Relaxed structures from a DFT study of interstitial H in InP (F-43m)

They can include metastable forms and reference structures, such as a clean host or a free molecule. Learned potentials proposed many of the starting structures, and made any amorphous part.

A periodic cell (HIn128P128, charge -1), relaxed in DD-r2SCAN (10.3% exact exchange):
257
Lattice="-11.784 11.784 11.784 11.784 -11.784 11.784 11.784 11.784 -11.784" pbc="T T T"
P 7.361 7.361 -7.358
P 13.256 7.36 -7.355
P 10.312 10.313 -7.366
P 7.36 13.257 -7.355
In 5.89 5.89 -5.879
In 11.781 5.891 -5.887
In 8.84 8.841 -5.894
In 5.89 11.782 -5.887
In 11.781 11.782 -5.877
P 7.343 4.408 -4.398
P 13.257 4.417 -4.417
P 4.408 7.344 -4.398
P 10.304 7.361 -4.415
P 7.361 10.305 -4.415
P 13.256 10.301 -4.414
P 4.417 13.258 -4.417
P 10.301 13.257 -4.414
In 11.782 2.948 -2.943
In 5.838 2.975 -2.892
In 2.974 5.838 -2.892
In 8.824 5.89 -2.944
In 14.732 5.894 -2.948
In 5.89 8.825 -2.944
In 11.781 8.833 -2.944
In 2.947 11.783 -2.943
In 8.832 11.782 -2.944
In 5.894 14.732 -2.948
P 13.256 1.475 -1.47
P 10.308 4.419 -1.473
P 16.204 4.42 -1.474
P 7.343 7.344 -1.462
P 13.257 7.363 -1.471
P 4.419 10.308 -1.473
P 10.303 10.303 -1.471
P 1.474 13.257 -1.47
P 7.362 13.258 -1.471
P 4.42 16.204 -1.474
P 4.31 4.31 -1.364
In 11.781 0 -0.001
In 17.681 0 0.001
In 8.832 2.945 0.001
In 14.733 2.945 0.001
In 20.607 2.952 -0.006
In 5.838 5.838 -0.029
In 11.782 5.89 -0.001
In 2.945 8.832 0.001
In 8.824 8.825 -0.004
In -0.001 11.782 -0.001
In 5.889 11.783 -0.001
In 11.78 11.78 -0.003
In 2.945 14.733 0.001
In 0 17.682 0.001
In 2.952 20.608 -0.006
In 0.086 0.086 0.065
In 2.716 2.716 0.23
H 1.536 1.535 1.41
P 13.258 -1.471 1.472
P 4.534 1.452 1.494
P 10.31 1.473 1.473
P 16.204 1.471 1.475
P 22.043 1.475 1.471
P 7.373 4.436 1.468
P 13.256 4.417 1.471
P 1.452 4.534 1.493
P 4.435 7.374 1.468
P 10.314 7.369 1.47
P 1.472 10.31 1.473
P 7.368 10.315 1.47
P -1.471 13.258 1.472
P 4.416 13.257 1.471
P 1.47 16.205 1.475
P 1.475 22.044 1.471
In 11.785 -2.943 2.946
In 8.835 0 2.947
In 14.733 -0.004 2.95
In 20.607 -0.002 2.948
In 2.881 0.085 2.861
In 0.086 2.881 2.86
In 11.781 2.947 2.947
In 17.681 2.945 2.946
In 8.84 5.899 2.943
In 14.731 5.888 2.943
In -0.001 8.836 2.947
In 5.898 8.841 2.943
In 11.784 8.84 2.944
In -2.944 11.786 2.946
In 2.946 11.782 2.947
In 8.84 11.785 2.944
In -0.004 14.734 2.95
In 5.887 14.731 2.943
In 2.944 17.682 2.946
In -0.003 20.607 2.948
In 5.872 -2.926 2.96
In 5.933 2.958 2.959
In -2.926 5.872 2.96
In 2.957 5.933 2.959
P 7.358 -4.413 4.415
P 13.259 -4.415 4.415
P 10.312 -1.473 4.42
P 16.201 -1.481 4.427
P 4.378 -1.438 4.385
P 7.38 1.47 4.438
P 13.258 1.474 4.417
P -1.438 4.378 4.384
P 4.42 4.421 4.415
P 10.31 4.422 4.421
P 16.205 4.419 4.418
P -4.413 7.359 4.415
P 1.47 7.38 4.438
P 7.367 7.368 4.421
P 13.255 7.359 4.411
P -1.474 10.312 4.42
P 4.422 10.311 4.421
P 10.31 10.311 4.418
P -4.416 13.26 4.415
P 1.473 13.258 4.417
P 7.358 13.256 4.411
P -1.481 16.202 4.427
P 4.418 16.205 4.418
P 1.475 1.475 4.47
In 5.891 -5.887 5.892
In 11.787 -5.885 5.889
In 14.734 -2.959 5.906
In 2.957 -2.929 5.875
In 8.833 -2.945 5.892
In 5.872 -0.013 5.872
In 11.785 0.001 5.89
In 8.846 2.946 5.902
In 14.731 2.946 5.89
In -2.929 2.958 5.875
In 2.952 2.952 5.906
In -5.887 5.892 5.892
In -0.014 5.872 5.872
In 5.889 5.89 5.889
In 11.782 5.896 5.895
In -2.946 8.834 5.892
In 2.945 8.847 5.902
In 8.838 8.838 5.896
In 14.729 8.828 5.884
In -5.886 11.787 5.889
In 0 11.786 5.89
In 5.895 11.782 5.895
In -2.96 14.734 5.906
In 2.945 14.732 5.89
In 8.827 14.729 5.883
P 13.253 10.292 7.35
P 10.291 13.254 7.35
P 7.363 -7.362 7.363
P 13.262 -7.348 7.356
P 4.415 -4.414 7.36
P 10.308 -4.416 7.363
P 7.358 -1.469 7.359
P 13.259 -1.469 7.361
P 4.428 1.472 7.369
P 10.318 1.472 7.371
P -4.415 4.415 7.36
P 1.471 4.428 7.369
P 7.367 4.422 7.367
P 13.257 4.417 7.362
P -7.362 7.363 7.363
P -1.469 7.359 7.359
P 4.422 7.368 7.367
P 10.315 7.371 7.371
P -4.417 10.309 7.363
P 1.471 10.319 7.371
P 7.371 10.315 7.371
P -7.349 13.263 7.357
P -1.47 13.26 7.361
P 4.417 13.257 7.362
In 8.841 -5.894 8.84
In 5.891 -2.945 8.833
In 11.787 -2.943 8.831
In 2.944 0 8.832
In 8.835 -0.002 8.834
In 0 2.945 8.832
In 5.896 2.946 8.838
In 11.787 2.947 8.842
In -2.946 5.892 8.833
In 2.945 5.896 8.838
In 8.838 5.897 8.838
In 14.729 5.892 8.834
In -5.895 8.842 8.84
In -0.002 8.835 8.834
In 5.897 8.839 8.838
In -2.944 11.787 8.831
In 2.947 11.788 8.842
In 5.891 14.729 8.834
In 11.77 8.859 8.858
In 8.858 11.771 8.858
P 10.314 -7.363 10.31
P 7.363 -4.416 10.308
P 13.262 -4.41 10.294
P 4.418 -1.472 10.309
P 10.309 -1.473 10.308
P 1.471 1.471 10.309
P 7.367 1.473 10.313
P -1.472 4.419 10.309
P 4.42 4.42 10.31
P 10.312 4.421 10.311
P -4.417 7.363 10.308
P 1.473 7.368 10.313
P 7.369 7.37 10.315
P 13.255 7.361 10.302
P -7.364 10.315 10.309
P -1.474 10.309 10.308
P 4.421 10.312 10.311
P -4.411 13.263 10.294
P 7.361 13.256 10.302
P 10.346 10.346 10.352
In 5.891 -5.888 11.785
In 11.771 -5.85 11.772
In 2.945 -2.944 11.783
In 8.828 -2.937 11.785
In 5.887 0.004 11.783
In -2.944 2.946 11.783
In 2.945 2.945 11.781
In 8.84 2.948 11.784
In -5.888 5.892 11.785
In 0.003 5.888 11.783
In 5.894 5.895 11.782
In -2.938 8.828 11.785
In 2.947 8.84 11.784
In 8.855 8.855 11.772
In -5.851 11.771 11.772
P 7.361 -7.356 13.258
P 4.417 -4.416 13.257
P 10.291 -4.404 13.26
P 1.473 -1.471 13.256
P 7.358 -1.465 13.258
P -1.471 1.474 13.256
P 4.416 1.475 13.257
P -4.417 4.417 13.257
P 1.474 4.416 13.257
P 7.362 4.417 13.256
P -7.356 7.361 13.258
P -1.466 7.359 13.258
P 4.417 7.363 13.256
P 10.301 7.36 13.258
P -4.404 10.292 13.26
P 7.36 10.301 13.258
In 5.895 -2.949 14.732
In 2.946 0 14.733
In -0.001 2.947 14.733
In 5.889 2.948 14.731
In -2.949 5.896 14.732
In 2.947 5.89 14.731
In 8.832 5.891 14.732
In 5.89 8.833 14.732
P 4.422 -1.475 16.203
P 1.472 1.473 16.204
P -1.475 4.422 16.203
P 4.419 4.419 16.206
In -0.001 0 17.678
In 2.945 2.945 17.682
In 2.957 -0.013 20.581
In -0.013 2.958 20.581
P 1.452 1.453 21.98

A periodic cell (HIn128P128, charge +1), relaxed in r2SCAN:
257
Lattice="-11.8135 11.8135 11.8135 11.8135 -11.8135 11.8135 11.8135 11.8135 -11.8135" pbc="T T T"
In 11.814 8.859 -8.857
In 8.862 11.815 -8.856
P 7.383 7.384 -7.383
P 13.29 7.382 -7.383
P 10.337 10.336 -7.383
P 7.384 13.291 -7.382
In 11.813 5.907 -5.908
In 17.718 5.905 -5.905
In 8.86 8.86 -5.906
In 14.765 8.856 -5.905
In 5.907 11.814 -5.906
In 11.81 11.811 -5.905
In 8.857 14.767 -5.905
P 7.378 4.435 -4.43
P 13.289 4.431 -4.431
P 4.43 7.383 -4.43
P 10.337 7.383 -4.432
P 7.383 10.336 -4.431
P 13.287 10.334 -4.432
P 4.432 13.29 -4.43
P 10.333 13.288 -4.432
In 11.811 2.958 -2.955
In 17.722 2.957 -2.95
In 8.86 5.908 -2.958
In 14.77 5.905 -2.957
In 5.905 8.861 -2.957
In 11.811 8.858 -2.955
In 2.954 11.816 -2.955
In 8.857 11.813 -2.954
In 5.906 14.767 -2.953
In 2.957 17.722 -2.952
P 7.379 1.477 -1.479
P 13.283 1.486 -1.47
P 19.198 1.479 -1.474
P 4.428 4.429 -1.481
P 10.336 4.434 -1.479
P 16.244 4.431 -1.476
P 7.384 7.385 -1.481
P 13.298 7.387 -1.484
P 4.431 10.339 -1.479
P 10.337 10.339 -1.479
P 1.479 13.289 -1.474
P 7.383 13.289 -1.477
P 4.431 16.243 -1.477
P 1.479 19.195 -1.474
In 0.001 0.003 0.003
In 11.812 0.001 0.001
In 17.724 0.027 0.028
In 8.866 2.947 -0.01
In 2.947 2.956 -0.009
In 14.769 2.958 0.002
In 5.913 5.9 -0.017
In 11.83 5.903 -0.017
In 2.944 8.869 -0.015
In 8.856 8.866 -0.009
In 5.905 11.816 -0.002
In 11.81 11.812 0.003
In 2.954 14.77 -0.001
In 8.856 14.764 0.002
In 0.002 17.721 0.003
P 4.413 1.449 1.45
P 10.364 7.4 1.449
P 7.379 -1.479 1.477
P 13.283 -1.47 1.487
P 19.198 -1.474 1.48
P -1.476 1.478 1.478
P 10.336 1.477 1.477
P 16.239 1.492 1.492
P 1.475 4.429 1.478
P 7.387 4.426 1.47
P 13.292 4.434 1.477
P 4.43 7.383 1.453
P 1.475 10.338 1.476
P 7.384 10.338 1.478
P 4.431 13.293 1.475
P 10.335 13.289 1.478
P 1.476 16.243 1.476
P -1.475 19.195 1.48
P 4.429 19.194 1.477
P 1.474 22.147 1.476
In 8.866 -0.01 2.947
In 5.914 2.894 2.895
In 11.823 2.947 2.947
In 2.946 5.932 2.924
In 8.919 5.899 2.895
In -0.012 8.866 2.944
In 5.881 8.867 2.924
In 2.947 11.825 2.944
In 11.811 -2.956 2.959
In 17.722 -2.951 2.958
In 2.947 -0.01 2.957
In 14.769 0.002 2.959
In -0.004 2.955 2.956
In 17.723 2.963 2.963
In 14.771 5.908 2.953
In 11.823 8.866 2.957
In 8.858 11.817 2.956
In -0.003 14.77 2.951
In 5.905 14.77 2.954
In -2.954 17.722 2.957
In 2.952 17.72 2.954
P 7.378 -4.43 4.435
P 13.289 -4.431 4.431
P 4.428 -1.482 4.429
P 10.336 -1.479 4.434
P 16.244 -1.476 4.431
P 1.475 1.477 4.43
P 7.387 1.469 4.427
P 13.292 1.477 4.434
P -1.48 4.431 4.431
P 4.399 4.375 4.376
P 10.343 4.426 4.426
P 16.243 4.435 4.435
P -4.431 7.384 4.43
P 1.468 7.38 4.425
P 7.438 7.414 4.375
P 13.294 7.385 4.429
P -1.48 10.339 4.429
P 4.433 10.345 4.425
P 10.336 10.338 4.43
P -4.432 13.291 4.43
P 1.473 13.293 4.429
P 7.382 13.292 4.431
P -1.478 16.244 4.43
P 4.429 16.244 4.43
In 6.267 5.547 5.546
In 11.813 -5.908 5.907
In 17.718 -5.905 5.906
In 8.86 -2.959 5.908
In 14.77 -2.957 5.905
In 5.913 -0.017 5.901
In 11.83 -0.017 5.903
In 2.946 2.924 5.932
In 8.918 2.895 5.899
In 14.771 2.952 5.908
In -5.906 5.909 5.909
In -0.014 5.909 5.909
In 11.83 5.9 5.901
In -2.958 8.863 5.904
In 2.864 8.949 5.86
In 8.889 8.867 5.932
In -5.907 11.814 5.906
In -0.028 11.841 5.903
In 5.904 11.827 5.909
In -2.963 14.776 5.904
In 2.95 14.771 5.904
H 5.029 6.784 6.783
P 7.383 -7.383 7.384
P 13.29 -7.384 7.383
P 4.43 -4.43 7.383
P 10.337 -4.433 7.384
P 7.384 -1.482 7.385
P 13.297 -1.485 7.387
P 10.363 1.449 7.4
P 4.43 1.453 7.383
P -4.431 4.43 7.384
P 1.468 4.425 7.38
P 7.437 4.375 7.414
P 13.294 4.429 7.385
P -7.384 7.383 7.383
P -1.483 7.385 7.385
P 10.36 7.383 7.383
P -4.432 10.337 7.383
P 7.388 10.345 7.38
P 1.436 10.376 7.4
P -1.493 13.306 7.387
P 4.428 13.296 7.385
P 4.208 7.605 7.605
In 11.814 -8.857 8.859
In 8.86 -5.907 8.861
In 14.765 -5.905 8.856
In 5.905 -2.958 8.861
In 11.811 -2.955 8.858
In 2.944 -0.015 8.869
In 8.856 -0.01 8.866
In -0.012 2.943 8.866
In 5.881 2.924 8.867
In 11.822 2.957 8.866
In -2.958 5.904 8.863
In 2.864 5.86 8.949
In 8.889 5.932 8.867
In -5.906 8.856 8.857
In -0.022 8.866 8.866
In 5.953 8.949 8.949
In 11.828 8.869 8.87
In -8.858 11.816 8.859
In -2.959 11.815 8.858
In 2.947 11.835 8.866
In 8.869 11.824 8.866
In -5.909 14.766 8.855
P 10.337 -7.383 10.337
P 7.383 -4.431 10.337
P 13.287 -4.432 10.334
P 4.431 -1.479 10.339
P 10.337 -1.48 10.339
P 1.475 1.475 10.338
P 7.384 1.477 10.338
P -1.48 4.429 10.34
P 4.433 4.425 10.345
P 10.335 4.429 10.338
P -4.432 7.382 10.337
P 7.388 7.38 10.345
P -7.387 10.329 10.329
P -1.487 10.343 10.343
P 10.337 10.338 10.338
P 1.437 7.4 10.376
P 4.413 10.376 10.376
In 8.862 -8.857 11.816
In 5.907 -5.907 11.814
In 11.81 -5.905 11.811
In 2.954 -2.956 11.816
In 8.857 -2.954 11.813
In 5.905 -0.003 11.816
In 11.81 0.003 11.812
In 2.948 2.943 11.825
In 8.858 2.955 11.818
In -5.907 5.905 11.814
In -0.028 5.902 11.841
In 5.904 5.909 11.827
In -8.858 8.858 11.816
In -2.959 8.858 11.816
In 2.947 8.866 11.835
In 8.869 8.865 11.825
In -5.903 11.796 11.797
P 7.384 -7.383 13.291
P 4.432 -4.43 13.29
P 10.333 -4.432 13.289
P 1.479 -1.474 13.289
P 7.383 -1.477 13.29
P 4.432 1.475 13.293
P 10.335 1.478 13.289
P -4.432 4.429 13.291
P 1.474 4.429 13.293
P 7.382 4.431 13.293
P -1.493 7.387 13.306
P 4.428 7.385 13.296
In 8.857 -5.905 14.767
In 5.906 -2.953 14.767
In 2.954 -0.001 14.77
In 8.856 0.002 14.765
In -0.002 2.951 14.771
In 5.905 2.954 14.77
In -2.963 5.904 14.776
In 2.95 5.904 14.771
In -5.909 8.855 14.766
P 4.431 -1.477 16.244
P 1.477 1.476 16.244
P -1.478 4.429 16.245
P 4.429 4.43 16.244
In 2.957 -2.952 17.722
In 0.002 0.003 17.722
In -2.954 2.956 17.722
In 2.952 2.953 17.721
P 1.479 -1.474 19.195
P -1.475 1.48 19.195
P 4.43 1.476 19.195
P 1.474 1.476 22.148

A periodic cell (HIn128P128, charge -1), relaxed in r2SCAN:
257
Lattice="-11.8135 11.8135 11.8135 11.8135 -11.8135 11.8135 11.8135 11.8135 -11.8135" pbc="T T T"
P 7.379 7.38 -7.377
P 13.289 7.379 -7.373
P 10.338 10.339 -7.385
P 7.378 13.29 -7.373
In 5.904 5.905 -5.893
In 11.811 5.905 -5.901
In 8.862 8.863 -5.909
In 5.905 11.812 -5.901
In 11.811 11.811 -5.891
P 7.361 4.419 -4.408
P 13.29 4.428 -4.427
P 4.419 7.362 -4.408
P 10.33 7.38 -4.426
P 7.379 10.33 -4.426
P 13.289 10.327 -4.425
P 4.428 13.291 -4.427
P 10.326 13.29 -4.425
In 11.812 2.955 -2.951
In 8.846 5.905 -2.951
In 14.769 5.909 -2.956
In 5.904 8.847 -2.951
In 11.811 8.855 -2.952
In 2.954 11.812 -2.951
In 8.855 11.812 -2.952
In 5.909 14.769 -2.956
In 5.852 2.983 -2.899
In 2.982 5.852 -2.899
P 13.289 1.479 -1.474
P 10.333 4.431 -1.477
P 16.244 4.431 -1.477
P 7.361 7.362 -1.466
P 13.29 7.381 -1.475
P 4.43 10.334 -1.477
P 10.329 10.329 -1.475
P 1.478 13.29 -1.474
P 7.381 13.291 -1.475
P 4.431 16.245 -1.478
P 4.318 4.318 -1.365
In 11.811 0 -0.001
In 17.726 0 0.001
In 8.854 2.952 0.001
In 14.77 2.953 0.001
In 20.658 2.96 -0.006
In 5.852 5.852 -0.029
In 11.812 5.904 -0.001
In 8.846 8.846 -0.004
In 2.952 8.854 0.001
In -0.001 11.811 -0.001
In 5.904 11.812 -0.001
In 11.809 11.81 -0.004
In 2.952 14.77 0.001
In 0 17.726 0.001
In 2.959 20.659 -0.006
In 0.087 0.088 0.067
In 2.721 2.722 0.232
H 1.537 1.543 1.412
P 13.291 -1.474 1.476
P 4.545 1.456 1.498
P 10.336 1.477 1.477
P 16.245 1.475 1.479
P 22.097 1.479 1.474
P 7.391 4.447 1.471
P 13.289 4.428 1.475
P 1.456 4.547 1.497
P 4.447 7.392 1.471
P 10.34 7.387 1.474
P 1.476 10.336 1.477
P 7.387 10.341 1.474
P -1.475 13.291 1.476
P 4.427 13.29 1.475
P 1.474 16.245 1.479
P 1.479 22.099 1.475
In 2.889 0.085 2.869
In 0.088 2.886 2.865
In 8.862 5.914 2.95
In 14.768 5.903 2.95
In 5.913 8.863 2.95
In 5.902 14.768 2.95
In 11.815 -2.951 2.953
In 5.887 -2.933 2.967
In 8.857 0 2.954
In 14.77 -0.004 2.957
In 20.658 -0.002 2.956
In 5.948 2.966 2.966
In 11.811 2.954 2.954
In 17.726 2.952 2.953
In -2.933 5.886 2.968
In 2.965 5.95 2.967
In -0.001 8.858 2.954
In 11.813 8.863 2.952
In -2.951 11.816 2.953
In 2.954 11.811 2.954
In 8.862 11.814 2.952
In -0.004 14.771 2.957
In 2.952 17.726 2.953
In -0.003 20.659 2.956
P 7.377 -4.424 4.426
P 13.293 -4.426 4.426
P 10.337 -1.477 4.431
P 16.242 -1.484 4.438
P 4.389 -1.442 4.395
P 7.398 1.474 4.45
P 13.291 1.478 4.428
P -1.44 4.387 4.393
P 4.431 4.432 4.426
P 10.336 4.433 4.432
P 16.246 4.43 4.429
P -4.424 7.377 4.426
P 7.385 7.386 4.432
P 13.288 7.377 4.422
P -1.478 10.338 4.431
P 4.433 10.337 4.432
P 10.336 10.336 4.429
P -4.427 13.293 4.426
P 1.477 13.291 4.428
P 7.377 13.289 4.422
P -1.485 16.242 4.438
P 4.429 16.246 4.429
P 1.479 1.478 4.482
P 1.473 7.399 4.45
In 5.906 -5.902 5.907
In 11.817 -5.9 5.904
In 8.856 -2.953 5.907
In 14.771 -2.967 5.921
In 2.965 -2.936 5.89
In 5.887 -0.014 5.887
In 11.815 0.001 5.904
In -2.936 2.966 5.889
In 2.959 2.96 5.921
In 8.868 2.953 5.917
In 14.768 2.953 5.905
In -5.902 5.907 5.907
In -0.015 5.886 5.886
In 5.904 5.904 5.903
In 11.811 5.911 5.91
In 14.766 8.85 5.898
In -2.954 8.856 5.907
In 2.952 8.869 5.917
In 8.86 8.86 5.911
In -5.9 11.817 5.904
In 0 11.816 5.904
In 5.91 11.812 5.91
In -2.968 14.771 5.921
In 2.953 14.768 5.905
In 8.849 14.766 5.898
P 7.382 -7.38 7.381
P 13.296 -7.366 7.375
P 4.426 -4.425 7.379
P 10.334 -4.428 7.381
P 7.377 -1.473 7.377
P 13.293 -1.473 7.38
P 4.439 1.476 7.387
P 10.344 1.475 7.39
P -4.425 4.426 7.378
P 1.475 4.439 7.387
P 7.385 4.433 7.385
P 13.29 4.428 7.381
P -7.381 7.382 7.381
P -1.473 7.377 7.377
P 4.433 7.386 7.385
P 10.34 7.39 7.39
P -4.428 10.335 7.381
P 1.475 10.345 7.39
P 7.389 10.341 7.39
P 13.286 10.317 7.368
P -7.367 13.296 7.375
P -1.473 13.293 7.38
P 4.428 13.29 7.381
P 10.317 13.287 7.368
In 8.863 -5.909 8.863
In 5.906 -2.953 8.855
In 11.817 -2.95 8.853
In 2.952 0 8.854
In 8.857 -0.002 8.857
In 0 2.952 8.854
In 5.911 2.953 8.861
In 11.817 2.955 8.864
In -2.953 5.907 8.855
In 2.952 5.911 8.86
In 8.86 5.912 8.86
In 14.766 5.907 8.856
In -5.91 8.864 8.863
In -0.002 8.857 8.856
In 5.911 8.861 8.86
In 11.799 8.881 8.88
In -2.951 11.817 8.854
In 2.954 11.817 8.864
In 8.88 11.799 8.881
In 5.906 14.766 8.856
P 10.341 -7.382 10.336
P 7.382 -4.428 10.334
P 13.296 -4.421 10.32
P 4.429 -1.476 10.335
P 10.335 -1.477 10.334
P 1.474 1.475 10.335
P 7.386 1.477 10.339
P -1.476 4.43 10.334
P 4.431 4.431 10.336
P 10.337 4.433 10.337
P -4.428 7.382 10.334
P 1.476 7.386 10.339
P 7.388 7.389 10.341
P 13.288 7.38 10.328
P -7.383 10.341 10.335
P -1.477 10.335 10.334
P 4.432 10.338 10.337
P -4.422 13.296 10.32
P 7.379 13.289 10.328
P 10.373 10.373 10.379
In 5.906 -5.902 11.814
In 11.8 -5.864 11.801
In 2.953 -2.951 11.812
In 8.849 -2.945 11.814
In 5.902 0.004 11.812
In -2.952 2.953 11.812
In 2.952 2.953 11.81
In 8.862 2.955 11.814
In -5.903 5.907 11.814
In 0.003 5.903 11.812
In 5.909 5.909 11.811
In -2.945 8.85 11.814
In 2.954 8.862 11.814
In 8.877 8.878 11.801
In -5.865 11.801 11.802
P 7.379 -7.374 13.292
P 4.428 -4.427 13.29
P 10.317 -4.415 13.294
P 1.477 -1.474 13.289
P 7.377 -1.469 13.292
P -1.475 1.478 13.289
P 4.427 1.479 13.291
P -4.428 4.428 13.29
P 1.478 4.427 13.291
P 7.381 4.428 13.29
P -7.375 7.38 13.292
P -1.469 7.377 13.292
P 4.428 7.381 13.289
P 10.326 7.379 13.291
P -4.415 10.317 13.293
P 7.378 10.327 13.29
In 5.91 -2.956 14.769
In 2.954 0 14.769
In -0.001 2.954 14.769
In 5.904 2.955 14.768
In -2.956 5.91 14.769
In 2.954 5.904 14.768
In 8.855 5.905 14.769
In 5.905 8.855 14.769
P 4.433 -1.478 16.244
P 1.476 1.477 16.244
P -1.479 4.433 16.244
P 4.43 4.431 16.246
In -0.001 0 17.723
In 2.952 2.952 17.726
In 2.965 -0.013 20.631
In -0.014 2.966 20.631
P 1.456 1.456 22.034
